Relaxed structures: PdPb2 with Pt on 1 of 8 Pd sites and Zn on 2 of 16 Pb sites

The cell and atoms relaxed within their starting symmetry. The learned potential PET-MAD chose the sites of any additives.

The crystal (Pb14Pd7PtZn2), relaxed in r2SCAN:
{"group": "C2", "cell": {"a": 15.112, "b": 9.71, "c": 9.646, "beta": 129.55}, "sites": [["Pb", "4c", 0.1201, 0.7097, 0.3645], ["Pb", "4c", 0.1233, 0.0424, 0.3692], ["Pb", "4c", 0.1241, 0.3745, 0.5169], ["Pb", "4c", 0.1261, 0.8743, 0.0459], ["Pb", "4c", 0.1263, 0.8759, 0.7111], ["Pb", "4c", 0.1268, 0.2139, 0.8736], ["Pb", "4c", 0.1278, 0.5353, 0.8733], ["Pd", "2a", 0, 0.1513, 0], ["Pd", "2b", 0, 0.1288, 0.5], ["Pd", "2b", 0, 0.6194, 0.5], ["Pd", "4c", 0.245, 0.1453, 0.2533], ["Pd", "4c", 0.2455, 0.6116, 0.2508], ["Pt", "2a", 0, 0.588, 0], ["Zn", "4c", 0.119, 0.3734, 0.1792]]}
